Relaxed surfaces of TbTi3Ca3AlO12 (Ibca)

Miller indices refer to the conventional cell with roughly a = 12.8 Å, b = 12.8 Å, c = 12.8 Å. A slab's termination, or an adsorbate's site, needn't be the most stable one. Unless it was free, the lattice is the bulk crystal's, which may come from another functional.

A (010) slab (8 Al, 24 Ca, 96 O, 8 Tb and 24 Ti atoms), relaxed in r2SCAN with the first 68 atoms held:
160
Lattice="12.6514 0 0 0 12.7113 0 0 0 28.0342" pbc="T T F"
O 7.622 2.775 11.844
O 1.296 3.581 11.844
O 5.03 9.13 11.844
O 11.355 9.937 11.844
O 10.092 1.296 12.128
O 3.767 5.06 12.128
O 2.559 7.651 12.128
O 8.885 11.416 12.128
Ca 0 1.615 12.467
Ti 6.326 1.629 12.467
Ti 3.163 3.178 12.467
Ti 9.489 3.178 12.467
Ti 0 4.726 12.467
Ca 6.326 4.74 12.467
Ca 0 7.971 12.467
Ti 6.326 7.985 12.467
Ti 3.163 9.533 12.467
Ti 9.489 9.533 12.467
Ti 0 11.082 12.467
Ca 6.326 11.096 12.467
O 2.559 1.296 12.806
O 8.885 5.06 12.806
O 10.092 7.651 12.806
O 3.767 11.416 12.806
O 5.03 2.775 13.089
O 11.355 3.581 13.089
O 7.622 9.13 13.089
O 1.296 9.937 13.089
O 7.109 0.437 13.565
O 0.783 5.919 13.565
O 5.543 6.792 13.565
O 11.868 12.275 13.565
Ti 3.163 0 13.971
Ti 9.489 6.356 13.971
Ca 9.489 0 14.063
Ca 3.163 6.356 14.063
O 9.072 2.645 14.304
O 2.746 3.711 14.304
O 3.579 9.001 14.304
O 9.905 10.066 14.304
O 0.472 2.036 14.876
O 6.798 4.32 14.876
O 12.179 8.391 14.876
O 5.853 10.676 14.876
O 4.28 0.768 15.148
O 10.606 5.588 15.148
O 8.371 7.124 15.148
O 2.045 11.943 15.148
Tb 0 0 15.607
Tb 6.326 0 15.607
Al 1.604 3.178 15.607
Ca 4.754 3.178 15.607
Al 7.93 3.178 15.607
Ca 11.08 3.178 15.607
Tb 0 6.356 15.607
Tb 6.326 6.356 15.607
Ca 1.571 9.533 15.607
Al 4.721 9.533 15.607
Ca 7.897 9.533 15.607
Al 11.047 9.533 15.607
O 10.606 0.768 16.067
O 4.28 5.588 16.067
O 2.045 7.124 16.067
O 8.371 11.943 16.067
O 6.798 2.036 16.339
O 0.472 4.32 16.339
O 5.853 8.391 16.339
O 12.179 10.676 16.339
O 3.592 1.902 7.924
O 9.917 4.454 7.924
O 9.06 8.257 7.924
O 2.734 10.81 7.924
Ti 3.163 0 8.04
Ti 9.489 6.356 8.04
O 6.236 1.997 8.588
O 12.562 4.359 8.588
O 6.415 8.353 8.588
O 0.089 10.714 8.588
O 1.859 0.496 9.132
Al 4.726 2.717 9.116
Al 11.052 3.638 9.116
O 8.185 5.86 9.132
O 10.792 6.851 9.132
Al 7.925 9.073 9.116
Al 1.6 9.994 9.116
O 4.467 12.215 9.132
Tb 6.612 0.013 9.261
Ca 1.583 3.058 9.349
Ca 7.909 3.298 9.349
Tb 0.286 6.342 9.261
Tb 6.04 6.369 9.261
Ca 11.068 9.414 9.349
Ca 4.742 9.653 9.349
Tb 12.365 12.698 9.261
O 11.804 2.068 9.492
O 5.478 4.288 9.492
O 0.847 8.423 9.492
O 7.173 10.644 9.492
O 8.469 0.972 9.843
O 2.144 5.384 9.843
O 4.182 7.327 9.843
O 10.508 11.74 9.843
O 3.629 2.542 10.639
O 9.954 3.814 10.639
O 9.023 8.897 10.639
O 2.697 10.17 10.639
Ti 9.489 0 10.911
Ti 3.163 6.356 10.911
Ca 3.163 0 10.968
Ca 9.489 6.356 10.968
O 5.748 0.375 11.305
O 12.074 5.981 11.305
O 6.903 6.731 11.305
O 0.578 12.336 11.305
O 2.751 2.534 16.807
O 9.077 3.822 16.807
O 9.9 8.89 16.807
O 3.575 10.177 16.807
Ti 9.489 0 17.258
Ti 3.163 6.356 17.258
Ca 3.163 0 17.411
Ca 9.489 6.356 17.411
O 0.677 0.397 17.742
O 7.003 5.959 17.742
O 11.974 6.753 17.742
O 5.648 12.314 17.742
O 11.331 2.646 18.284
O 5.005 3.709 18.284
O 1.321 9.002 18.284
O 7.647 10.065 18.284
O 8.912 1.271 18.474
Ti 3.095 2.992 18.543
Ti 9.421 3.363 18.543
O 2.586 5.085 18.474
O 3.74 7.627 18.474
Ti 9.556 9.348 18.543
Ti 3.231 9.719 18.543
O 10.065 11.44 18.474
Ca 6.353 1.645 18.689
Ca 0.027 4.71 18.689
Ca 6.298 8.001 18.689
Ca 12.624 11.066 18.689
O 3.872 1.524 19.046
Ti 12.624 1.541 18.972
Ti 6.299 4.815 18.972
O 10.197 4.832 19.046
Ti 0.027 7.896 18.972
O 8.78 7.879 19.046
O 2.454 11.188 19.046
Ti 6.353 11.171 18.972
O 1.333 2.811 19.366
O 7.659 3.545 19.366
O 11.318 9.166 19.366
O 4.993 9.901 19.366
O 11.795 0.435 20.096
O 5.469 5.921 20.096
O 0.857 6.79 20.096
O 7.182 12.277 20.096
Ca 9.489 0 20.235
Ca 3.163 6.356 20.235

A (010) slab (8 Al, 24 Ca, 96 O, 8 Tb and 24 Ti atoms), relaxed in r2SCAN with the first 64 atoms held:
160
Lattice="12.6514 0 0 0 12.7113 0 0 0 27.9423" pbc="T T F"
O 4.28 0.768 11.876
O 10.606 5.588 11.876
O 8.371 7.124 11.876
O 2.045 11.943 11.876
Tb 0 0 12.335
Tb 6.326 0 12.335
Al 1.604 3.178 12.335
Ca 4.754 3.178 12.335
Al 7.93 3.178 12.335
Ca 11.08 3.178 12.335
Tb 0 6.356 12.335
Tb 6.326 6.356 12.335
Ca 1.571 9.533 12.335
Al 4.721 9.533 12.335
Ca 7.897 9.533 12.335
Al 11.047 9.533 12.335
O 10.606 0.768 12.794
O 4.28 5.588 12.794
O 2.045 7.124 12.794
O 8.371 11.943 12.794
O 6.798 2.036 13.066
O 0.472 4.32 13.066
O 5.853 8.391 13.066
O 12.179 10.676 13.066
O 2.746 2.645 13.638
O 9.072 3.711 13.638
O 9.905 9.001 13.638
O 3.579 10.066 13.638
Ca 3.163 0 13.879
Ca 9.489 6.356 13.879
Ti 9.489 0 13.971
Ti 3.163 6.356 13.971
O 0.783 0.437 14.377
O 7.109 5.919 14.377
O 11.868 6.792 14.377
O 5.543 12.275 14.377
O 11.355 2.775 14.853
O 5.03 3.581 14.853
O 1.296 9.13 14.853
O 7.622 9.937 14.853
O 8.885 1.296 15.136
O 2.559 5.06 15.136
O 3.767 7.651 15.136
O 10.092 11.416 15.136
Ti 0 1.629 15.476
Ca 6.326 1.615 15.476
Ti 3.163 3.178 15.476
Ti 9.489 3.178 15.476
Ca 0 4.74 15.476
Ti 6.326 4.726 15.476
Ti 0 7.985 15.476
Ca 6.326 7.971 15.476
Ti 3.163 9.533 15.476
Ti 9.489 9.533 15.476
Ca 0 11.096 15.476
Ti 6.326 11.082 15.476
O 3.767 1.296 15.815
O 10.092 5.06 15.815
O 8.885 7.651 15.815
O 2.559 11.416 15.815
O 1.296 2.775 16.098
O 7.622 3.581 16.098
O 11.355 9.13 16.098
O 5.03 9.937 16.098
O 7.662 0.444 7.396
O 11.315 12.267 7.396
Ti 9.489 0 7.769
O 12.326 6.016 7.834
O 6.651 6.695 7.834
O 1.457 3.53 8.54
O 4.869 9.181 8.54
O 7.737 2.974 8.633
O 11.24 9.737 8.633
Ti 6.713 1.471 8.69
Ti 12.264 11.24 8.69
O 9.875 1.352 8.881
O 5.041 2.175 8.871
Ti 0.117 4.816 8.939
Ti 6.209 7.896 8.939
O 1.285 10.537 8.871
O 9.102 11.359 8.881
O 4.016 4.684 9.048
O 2.31 8.028 9.048
Ca 6.324 4.788 9.101
Ca 0.002 7.923 9.101
Ca 0.15 1.713 9.344
Ti 3.161 3.164 9.289
Ti 3.165 9.548 9.289
Ca 6.176 10.998 9.344
O 11.298 3.619 9.44
O 7.679 9.092 9.44
Ti 9.426 3.235 9.464
Ti 9.551 9.477 9.464
O 2.382 1.243 9.564
O 8.843 5.014 9.637
O 10.134 7.697 9.637
O 3.943 11.469 9.564
O 7.041 0.405 10.15
O 11.936 12.306 10.15
O 0.743 5.877 10.279
O 5.583 6.834 10.279
Ca 3.163 6.356 10.462
Ti 3.163 0 10.614
Ti 9.489 6.356 10.677
Ca 9.489 0 10.795
O 9.136 2.592 11.141
O 2.812 3.589 11.081
O 3.514 9.122 11.081
O 9.841 10.119 11.141
O 0.393 2.086 11.608
O 6.771 4.27 11.569
O 12.206 8.442 11.569
O 5.933 10.625 11.608
O 11.975 0.388 16.626
O 7.002 12.323 16.626
O 5.637 5.851 16.711
O 0.689 6.86 16.711
Ti 3.163 0 16.965
Ca 3.163 6.356 16.964
Ti 9.489 6.356 16.979
Ca 9.489 0 17.217
O 10.051 2.899 17.298
O 3.611 3.637 17.281
O 2.714 9.074 17.281
O 8.926 9.812 17.298
O 12.517 4.304 17.667
O 6.46 8.407 17.667
O 1.892 0.475 18.135
O 4.434 12.236 18.135
O 8.309 5.592 18.179
O 10.668 7.119 18.179
Ca 1.61 2.875 18.443
Ca 8.039 3.158 18.395
Ca 10.938 9.553 18.395
Ca 4.716 9.837 18.443
O 5.942 2.453 18.539
O 0.383 10.259 18.539
Al 11.296 3.375 18.554
Al 7.681 9.336 18.554
Tb 0.026 6.129 18.725
Tb 6.3 6.583 18.725
Tb 6.589 0.133 18.763
O 8.406 1.083 18.781
O 10.571 11.629 18.781
Tb 12.388 12.578 18.763
Al 4.463 3.32 18.909
O 2.146 5.295 18.908
O 4.18 7.417 18.908
Al 1.862 9.391 18.909
O 12.198 2.021 19.194
O 6.779 10.69 19.194
O 10.912 4.719 19.681
O 4.668 5.022 19.737
O 1.658 7.689 19.737
O 8.065 7.993 19.681
O 3.379 2.266 19.796
O 2.947 10.445 19.796
Ti 3.163 6.356 19.868
Ca 3.163 0 19.952
Ca 9.489 6.356 19.997

A (100) slab (8 Al, 24 Ca, 96 O, 8 Tb and 24 Ti atoms), relaxed in r2SCAN with the first 64 atoms held:
160
Lattice="12.5623 0 0 0 12.7113 0 0 0 28.0643" pbc="T T F"
O 9.083 1.296 11.853
O 3.48 5.06 11.853
O 9.761 7.651 11.853
O 2.801 11.416 11.853
O 4.978 2.645 12.041
O 7.584 3.711 12.041
O 1.303 9.001 12.041
O 11.259 10.066 12.041
Ti 1.636 0 12.457
Ca 4.737 0 12.457
Ti 7.917 0 12.457
Ca 11.018 0 12.457
Ti 3.141 3.178 12.457
Ti 9.422 3.178 12.457
Ca 1.544 6.356 12.457
Ti 4.645 6.356 12.457
Ca 7.826 6.356 12.457
Ti 10.926 6.356 12.457
Ti 3.141 9.533 12.457
Ti 9.422 9.533 12.457
O 11.259 2.645 12.874
O 1.303 3.711 12.874
O 7.584 9.001 12.874
O 4.978 10.066 12.874
O 2.801 1.296 13.061
O 9.761 5.06 13.061
O 3.48 7.651 13.061
O 9.083 11.416 13.061
O 6.74 0.768 13.575
O 5.822 5.588 13.575
O 12.103 7.124 13.575
O 0.459 11.943 13.575
Al 0 3.178 14.016
Ca 6.281 3.178 14.049
Ca 0 9.533 14.049
Al 6.281 9.533 14.016
O 8.799 2.775 14.324
O 3.763 3.581 14.324
O 10.044 9.13 14.324
O 2.518 9.937 14.324
O 10.52 0.437 14.837
O 2.042 5.919 14.837
O 8.324 6.792 14.837
O 4.239 12.275 14.837
O 0.732 2.036 15.148
O 11.831 4.32 15.148
O 5.55 8.391 15.148
O 7.013 10.676 15.148
Tb 0 0 15.62
Tb 6.281 0 15.62
Ca 3.141 1.615 15.62
Ti 9.422 1.629 15.62
Ti 3.141 4.726 15.62
Ca 9.422 4.74 15.62
Tb 0 6.356 15.62
Tb 6.281 6.356 15.62
Ca 3.141 7.971 15.62
Ti 9.422 7.985 15.62
Ti 3.141 11.082 15.62
Ca 9.422 11.096 15.62
O 5.55 2.036 16.092
O 7.013 4.32 16.092
O 0.732 8.391 16.092
O 11.831 10.676 16.092
O 5.119 8.02 8.073
O 2.294 9.289 8.088
Ca 0 9.533 8.066
O 10.268 9.778 8.088
O 7.443 11.047 8.073
O 4.495 1.65 8.196
O 8.068 4.706 8.196
Al 6.281 9.533 8.243
O 1.889 0.345 8.595
O 10.673 6.01 8.595
Ti 3.463 8.273 8.956
O 7.452 8.497 9.014
O 5.11 10.57 9.014
Ti 9.099 10.794 8.956
Tb 5.979 0.083 9.097
Tb 6.583 6.273 9.097
Tb 12.327 0.193 9.167
O 11.434 2.032 9.214
O 1.128 4.324 9.214
Tb 0.236 6.162 9.167
Ti 3.187 1.397 9.32
Ti 9.375 4.959 9.32
O 2.569 6.746 9.273
O 9.993 12.321 9.273
Ca 9.254 1.751 9.536
Ca 3.309 4.605 9.536
Ca 9.729 7.979 9.523
Ca 2.833 11.088 9.523
O 12.123 8.264 9.81
O 0.44 10.803 9.81
O 6.972 1.847 9.911
O 5.59 4.509 9.911
O 4.131 0.185 10.271
O 8.431 6.171 10.271
O 2.702 2.677 10.67
O 9.86 3.679 10.67
O 3.619 9.074 10.677
O 8.944 9.993 10.677
Ca 0 3.178 10.767
Al 6.281 3.178 10.85
Al 0 9.533 10.949
Ca 6.281 9.533 11.014
O 0.413 0.643 11.286
O 12.149 5.713 11.286
O 5.778 7.073 11.257
O 6.784 11.994 11.257
O 10.498 6.737 16.407
O 2.064 12.33 16.407
O 8.367 0.429 16.485
O 4.195 5.926 16.485
O 10.085 2.868 16.844
O 2.477 3.488 16.844
O 8.879 9.172 16.924
O 3.683 9.895 16.924
Ca 0 3.178 17.11
Al 6.281 3.178 17.185
Al 0 9.533 17.262
Ca 6.281 9.533 17.358
O 12.104 0.713 17.838
O 0.458 5.643 17.838
O 6.763 7.04 17.767
O 5.799 12.027 17.767
O 11.257 8.891 18.309
O 1.305 10.176 18.309
O 7.564 2.783 18.385
O 4.999 3.572 18.385
O 3.499 1.227 18.482
Ti 3.094 3.143 18.536
Ti 9.469 3.213 18.536
O 9.063 5.129 18.482
Ca 10.961 6.608 18.669
Ca 1.602 12.459 18.669
Ti 3.102 9.542 18.756
Ti 9.46 9.525 18.756
Ca 4.674 6.383 18.874
O 4.633 8.646 18.913
O 7.929 10.421 18.913
Ca 7.888 12.684 18.874
O 1.389 2.752 19.119
O 11.173 3.603 19.119
Ti 7.819 6.398 19.059
Ti 4.743 12.669 19.059
O 2.216 7.521 19.286
O 10.346 11.546 19.286
Ti 11.077 0.509 19.353
O 9.527 1.516 19.38
O 3.035 4.839 19.38
Ti 1.486 5.847 19.353
O 9.035 7.81 19.493
O 3.527 11.257 19.493
O 5.913 0.813 20.094
Al 0 3.178 20.139
Ca 6.281 3.178 20.134
O 6.649 5.543 20.094
O 12.112 1.467 20.581
O 0.45 4.889 20.581

A (001) slab (8 Al, 24 Ca, 96 O, 8 Tb and 24 Ti atoms), relaxed in r2SCAN with the first 64 atoms held:
160
Lattice="12.5623 0 0 0 12.6514 0 0 0 28.1053" pbc="T T F"
O 11.259 2.746 11.964
O 4.978 3.579 11.964
O 1.303 9.072 11.964
O 7.584 9.905 11.964
O 8.799 1.296 12.094
O 2.518 5.03 12.094
O 3.763 7.622 12.094
O 10.044 11.355 12.094
Al 0 1.604 12.497
Ca 6.281 1.571 12.497
Ti 3.141 3.163 12.497
Ti 9.422 3.163 12.497
Al 6.281 4.721 12.497
Ca 0 4.754 12.497
Al 0 7.93 12.497
Ca 6.281 7.897 12.497
Ti 3.141 9.489 12.497
Ti 9.422 9.489 12.497
Al 6.281 11.047 12.497
Ca 0 11.08 12.497
O 3.763 1.296 12.9
O 10.044 5.03 12.9
O 8.799 7.622 12.9
O 2.518 11.355 12.9
O 1.303 2.746 13.03
O 7.584 3.579 13.03
O 11.259 9.072 13.03
O 4.978 9.905 13.03
O 11.831 0.472 13.639
O 5.55 5.853 13.639
O 0.732 6.798 13.639
O 7.013 12.179 13.639
Ti 3.141 0 14.046
Ti 9.422 6.326 14.046
Ca 9.422 0 14.06
Ca 3.141 6.326 14.06
O 9.761 2.559 14.379
O 3.48 3.767 14.379
O 2.801 8.885 14.379
O 9.083 10.092 14.379
O 5.822 2.045 14.907
O 12.103 4.28 14.907
O 6.74 8.371 14.907
O 0.459 10.606 14.907
O 2.042 0.783 15.239
O 8.324 5.543 15.239
O 10.52 7.109 15.239
O 4.239 11.868 15.239
Tb 0 0 15.675
Tb 6.281 0 15.675
Ca 1.544 3.163 15.675
Ti 4.645 3.163 15.675
Ca 7.826 3.163 15.675
Ti 10.926 3.163 15.675
Tb 0 6.326 15.675
Tb 6.281 6.326 15.675
Ti 1.636 9.489 15.675
Ca 4.737 9.489 15.675
Ti 7.917 9.489 15.675
Ca 11.018 9.489 15.675
O 8.324 0.783 16.112
O 2.042 5.543 16.112
O 4.239 7.109 16.112
O 10.52 11.868 16.112
Ti 3.141 0 8.046
O 1.602 1.244 8.005
Ca 3.141 6.326 7.955
O 4.679 11.407 8.005
O 2.983 4.018 8.07
O 3.298 8.634 8.07
O 8.86 2.433 8.266
O 9.984 10.218 8.266
O 6.633 4.44 8.547
O 12.211 8.211 8.547
Ti 1.91 2.924 8.959
Ti 4.371 9.727 8.959
O 4.083 1.06 9.064
O 2.198 11.592 9.064
O 10.477 5.217 9.209
Tb 12.287 6.128 9.236
Tb 6.556 6.523 9.236
O 8.366 7.434 9.209
Tb 6.212 0.067 9.326
Ti 7.807 3.249 9.322
O 0.41 3.818 9.253
O 5.871 8.833 9.253
Ti 11.036 9.402 9.322
Tb 0.069 12.584 9.326
Ca 10.759 3.064 9.49
Ca 8.084 9.587 9.49
Ca 4.781 3.502 9.616
Ca 1.5 9.149 9.616
O 4.362 5.85 9.738
O 1.919 6.802 9.738
O 10.711 0.708 9.87
O 8.133 11.943 9.87
O 6.544 2.06 10.031
O 12.299 10.592 10.031
O 2.749 2.717 10.623
O 3.532 9.934 10.623
O 8.937 3.687 10.763
Ca 9.422 6.326 10.832
O 9.907 8.964 10.763
Ti 9.422 0 10.91
Ti 3.141 6.326 10.971
Ca 3.141 0 11.054
O 0.748 0.516 11.266
O 6.878 5.897 11.291
O 11.966 6.755 11.291
O 5.534 12.136 11.266
O 5.884 4.247 16.417
O 0.397 8.404 16.417
O 12.094 2.07 16.48
O 6.749 10.582 16.48
O 9.697 3.831 16.887
O 9.147 8.82 16.887
O 3.405 2.668 16.952
O 2.876 9.983 16.952
Ca 9.422 6.326 17.24
Ti 9.422 0 17.295
Ti 3.141 6.326 17.399
Ca 3.141 0 17.648
O 5.609 0.492 17.757
O 11.868 5.868 17.817
O 6.975 6.783 17.817
O 0.672 12.159 17.757
O 3.926 5.068 18.421
O 2.355 7.583 18.421
O 9.925 1.296 18.467
O 7.569 2.76 18.525
O 11.275 9.891 18.525
O 8.918 11.356 18.467
Ti 9.424 3.207 18.6
Ti 9.419 9.445 18.6
Ti 3.108 3.147 18.829
Ca 6.181 4.684 18.796
Ca 0.1 7.967 18.796
Ti 3.174 9.504 18.829
Ca 0.027 1.499 19.018
Al 6.266 1.547 19.041
Al 0.015 11.104 19.041
Ca 6.254 11.152 19.018
O 2.363 1.586 19.113
O 1.246 4.026 19.069
O 5.036 8.625 19.069
O 3.919 11.065 19.113
Al 12.157 4.791 19.229
O 8.949 4.972 19.151
O 9.894 7.679 19.151
Al 6.687 7.86 19.229
O 4.926 2.753 19.392
O 11.104 3.337 19.36
O 7.74 9.314 19.36
O 1.355 9.898 19.392
O 7.16 0.41 20.049
O 11.684 12.241 20.049
Ca 9.422 0 20.309
Ti 9.422 6.326 20.264
O 11.223 5.798 20.501
O 7.62 6.853 20.501

A (011) slab (8 Al, 24 Ca, 96 O, 8 Tb and 24 Ti atoms), relaxed in r2SCAN with the first 84 atoms held:
160
Lattice="10.9481 0 0 -3.6384 10.3259 0 0 0 33.3283" pbc="T T F"
O 0.914 7.682 11.966
O 0.713 2.86 12.236
O 6.707 3.962 12.158
O 5.903 6.707 12.353
Ti 4.406 0.756 12.753
O 3.334 2.254 12.835
Ca 4.433 4.612 12.819
Ca 8.114 5.882 12.819
O -1.998 8.206 12.771
Ti -2.868 9.781 12.829
O 9.047 1.925 13.006
O 3.749 8.461 12.985
O 6.173 0.874 13.051
O 6.309 9.447 13.191
O -0.593 5.664 13.704
O 2.186 4.615 13.758
Ti 1.698 2.673 13.917
Tb 7.173 2.673 13.917
Tb -0.121 7.836 13.917
Ti 5.353 7.836 13.917
O 1.211 0.731 14.076
O 0.352 10.007 14.13
O 4.398 6.225 14.643
O 5.298 3.421 14.828
O 8.172 4.471 14.783
O 6.958 7.211 14.849
Ca 9.912 0.733 15.015
O 0.062 3.091 14.999
Ti 2.627 5.891 15.005
Ca 2.593 9.79 15.016
Ti -1.009 4.59 15.081
O 1.757 7.466 15.063
O 4.804 8.964 15.481
O 2.684 2.486 15.599
O 7.638 1.384 15.677
O -1.156 7.99 15.868
Ca 2.581 0.098 16.151
Al 4.401 2.669 16.151
Ca 6.236 5.261 16.151
Al 8.056 7.832 16.151
O -3.321 9.523 16.433
O 2.112 5.296 16.625
O 4.798 0.989 16.703
O -0.744 5.142 16.82
O 9.803 1.77 17.239
Ti 4.372 8.531 17.221
Ti 8.028 2.067 17.296
Ca 0.769 3.33 17.286
Ca 0.743 7.224 17.286
O 2.602 9.044 17.303
O 4.811 3.765 17.474
O 7.834 6.59 17.452
O 4.847 6.825 17.518
O 7.755 3.848 17.659
O 1.719 1.289 18.171
O -0.006 9.342 18.225
Ti 5.302 0.122 18.385
Tb 10.776 0.122 18.385
Tb 3.483 5.285 18.385
Ti 8.957 5.285 18.385
O 6.972 1.227 18.544
O 5.247 9.28 18.598
O -0.789 6.721 19.111
O 2.119 3.744 19.251
O -0.868 3.979 19.317
O 2.154 6.804 19.295
O 4.364 1.526 19.466
Ti 2.594 2.039 19.548
Ca 6.223 3.345 19.483
Ca 6.196 7.239 19.483
Ti -1.063 8.502 19.473
O -2.838 8.8 19.53
O 7.71 5.428 19.949
O 4.854 5.274 20.144
O 2.168 9.58 20.066
O 10.287 1.047 20.336
Ca 8.023 0.145 20.618
Al 9.858 2.737 20.618
Ca 0.73 5.308 20.618
Al 2.565 7.9 20.618
O 8.122 2.58 20.901
O -0.673 9.186 21.093
O 4.282 8.084 21.171
O 2.162 1.605 21.288
O -0.943 6.939 7.118
O 9.381 0.177 7.85
O 1.674 5.432 7.835
O 6.567 0.149 7.978
Ti 0.358 6.92 8.131
O 1.199 2.083 8.342
Ca 8.105 1.894 8.374
Ca 4.446 8.868 8.439
Ti 0.792 3.801 8.463
O -1.041 3.926 8.495
O 4.115 1.191 8.836
O 0.746 8.618 8.808
Tb -0.023 0.374 9.186
O 5.136 6.678 9.196
Ti 1.69 10.319 9.24
O 7.395 4.08 9.289
Tb 3.417 5.331 9.422
Ti 9.033 5.058 9.73
O -0.395 6.241 9.754
O 1.656 4.018 10.026
O 6.61 1.559 10.283
O 9.619 1.611 10.347
O 6.146 8.944 10.26
Ca 2.723 1.977 10.41
O 7.976 6.58 10.402
O 3.079 9.01 10.363
Ti 6.282 3.297 10.502
O 4.5 3.738 10.457
Ti 6.238 7.204 10.534
Ca -0.751 8.474 10.631
O 1.241 0.006 11.169
O 4.108 0.06 11.16
O -1.47 4.325 11.336
O 3.036 6.165 11.341
Ca 8.11 0.099 11.609
Al 2.66 7.879 11.635
Al 9.986 2.623 11.72
Ca 0.834 5.262 11.738
Ca 4.331 0.609 21.583
Ca -2.818 10.066 21.608
Ti 8.112 5.836 21.747
Ti 4.295 4.879 21.853
O -0.125 3.359 21.966
O 1.764 7.139 21.959
O -1.146 6.179 22.127
O 2.597 4.375 22.199
O 6.502 0.577 22.37
O 7.128 7.306 22.406
O 5.823 9.851 22.4
O 5.228 3.375 22.461
Tb 7.418 2.56 22.944
Ti 4.952 8.123 22.885
Ti 1.371 2.855 23.003
Tb 0.082 7.919 23.049
O 7.749 4.674 23.118
O 4.677 6.219 23.094
O 3.066 2.03 23.742
O -1.898 8.944 23.685
O 0.456 1.108 23.779
O 0.901 9.856 23.944
Ti 6.262 0.052 24.046
Ti 9.848 0.164 24.043
O 3.657 8.763 23.993
Al 7.815 7.826 24.083
Al 4.5 2.901 24.155
Ca 2.44 5.689 24.247
O 8.415 1.156 24.415
O 0.996 3.847 24.379
Ca -1.001 5.138 24.379
O 5.85 1.85 24.634
O 6.337 8.684 24.624
Ca 6.168 5.488 24.729
O 0.5 6.637 24.656
Ca 2.471 0.293 24.803
O 4.315 4.344 25.05
O 8.136 6.473 25.074

A (112) slab (8 Al, 24 Ca, 96 O, 8 Tb and 24 Ti atoms), relaxed in r2SCAN with the first 63 atoms held:
160
Lattice="10.9481 0 0 -0.1025 17.8286 0 0 0 26.5154" pbc="T T F"
O 10.338 0.114 11.284
O 7.783 11.7 11.567
Ca 0.743 2.154 11.741
Tb 3.483 4.383 11.719
Ti 8.957 4.383 11.719
Ca 6.223 6.612 11.698
Ca 0.692 11.069 11.741
O 4.796 11.53 11.741
Tb 3.432 13.297 11.719
Ti 8.906 13.297 11.719
O 2.067 15.064 11.697
Ca 6.171 15.526 11.698
O 10.029 14.894 11.872
O 7.576 8.652 12.155
Ti 4.32 9.905 12.339
O 2.213 0.108 12.388
Ca 4.424 1.056 12.377
Ca 9.839 7.73 12.362
Al 9.807 16.621 12.375
O 8.07 16.899 12.541
O 9.445 2.622 12.555
O 3.949 6.38 12.596
O 2.551 9.502 12.667
O 1.608 4.192 12.882
O 7.321 4.563 12.865
O 6.665 1.687 13.034
O 9.943 5.388 13.08
O 10.107 12.418 13.067
O 7.659 13.957 13.144
O 4.802 14.188 13.236
O 1.108 7.236 13.286
O 2.103 12.439 13.269
O 4.482 3.261 13.37
O 5.158 16.85 13.501
O 10.891 9.706 13.615
Ca 6.145 12.157 13.649
Ti 6.249 3.307 13.687
Al 0.711 5.505 13.65
Ca 0.679 14.396 13.664
O -0.043 16.735 13.813
O 5.195 9.947 13.906
O 0.708 1.673 14.128
O 6.114 6.829 14.141
Ti 9.886 2.144 14.274
Ti 4.339 6.601 14.34
Ti 1.612 8.829 14.307
Tb 7.087 8.829 14.307
Ti 9.834 11.058 14.274
Ti 4.288 15.515 14.34
Ti 1.561 17.744 14.307
Tb 7.035 17.744 14.307
O 8.059 10.83 14.472
O 2.517 15.986 14.486
O 8.978 7.712 14.707
O 3.268 0.923 14.8
Ca 2.546 3.262 14.949
Ti 7.924 14.352 14.926
Ca 8.028 5.502 14.964
O 3.282 7.953 14.998
Al 2.514 12.153 14.963
O 9.015 0.809 15.113
O 9.691 14.398 15.243
O 2.117 10.423 15.327
O 0.287 13.646 7.99
O 8.376 13.431 8.085
O 0.063 5.175 8.193
O 0.236 10.876 8.162
O 3.633 3.49 8.298
O 8.874 7.457 8.252
O 4.032 0.558 8.356
O 7.245 4.585 8.428
Ti 10.083 12.514 8.412
Ca 9.504 3.416 8.597
Ca 4.281 5.616 8.651
O 3.728 7.819 8.787
O 3.917 10.505 8.847
O 9.102 1.334 8.918
Ti 8.026 15.101 8.913
O 1.168 1.862 9.018
Ti 2.984 2.069 9.042
Ti 7.745 6.348 9.017
Tb 10.467 8.789 9.021
Ti 2.088 10.918 9.025
O 9.589 15.878 9.005
O 6.66 16.524 9.015
Tb 10.743 0.087 9.106
Ti 5.442 0.049 9.284
O 6.184 7.216 9.28
Ti 4.994 8.941 9.311
Al 6.476 3.518 9.714
O 6.665 9.991 9.681
O 1.602 16.708 9.672
O 6.068 1.701 9.834
Ti 0.596 5.447 9.789
Ca 6.168 12.331 9.867
O 1.523 9.586 10.04
Ca 0.487 14.652 9.991
O 2.438 5.534 10.118
O 1.997 12.243 10.206
O 10.074 12.702 10.277
O 0.211 7.166 10.378
O 4.962 14.053 10.432
O 5.377 4.626 10.523
O 7.765 14.29 10.516
O 7.992 3.326 10.56
O 10.544 4.11 10.649
O 9.592 9.652 10.722
O 8.342 6.018 10.774
O 4.459 17.191 10.8
O 3.145 2.314 10.898
Ca 8.247 1.117 11.009
Ca 2.427 7.696 10.993
Al 7.871 9.978 10.988
Ti 2.586 16.689 11.099
O 4.699 8.588 11.153
O 9.346 3.511 15.352
O 1.067 5.203 15.38
O 6.539 3.806 15.524
O 4.212 12.217 15.47
O 7.147 15.845 15.461
O 3.938 5.221 15.558
O 6.957 12.987 15.763
O 0.741 8.184 16.01
O 10.235 11.456 15.995
O 1.612 13.294 15.952
O 4.521 15.025 16.129
O 6.041 0.599 16.219
Ca 4.363 9.902 16.186
O 1.002 17.624 16.19
Al 4.342 1.014 16.266
Ti 9.851 7.721 16.304
O 6.326 8.544 16.511
Ti 5.158 4.342 16.605
Ca 2.258 6.646 16.645
Ca 7.881 2.123 16.711
O 4.368 2.767 16.83
Ti 5.395 12.977 16.765
Ca 2.319 15.686 16.818
O 1.468 2.71 16.994
O 9.554 6.1 16.96
Ca 7.998 11.002 17.036
Tb 10.619 13.565 16.987
Tb 10.58 4.014 17.113
Ca 0.609 10.124 17.074
O 9.51 9.149 17.345
Ca 5.99 16.334 17.365
O 3.506 0.088 17.5
Ti 1.746 0.954 17.512
Al 5.419 7.446 17.468
O 5.689 11.393 17.472
O 5.741 5.736 17.64
O 3.822 7.958 17.706
Ca 10.129 16.944 17.75
O 0.478 15.233 17.907
O 9.215 2.849 18.09
O 8.767 12.881 18.186
O 6.009 14.089 18.209
O 8.127 15.854 18.271
Al 7.726 14.212 18.418
O 0.726 0.49 18.787
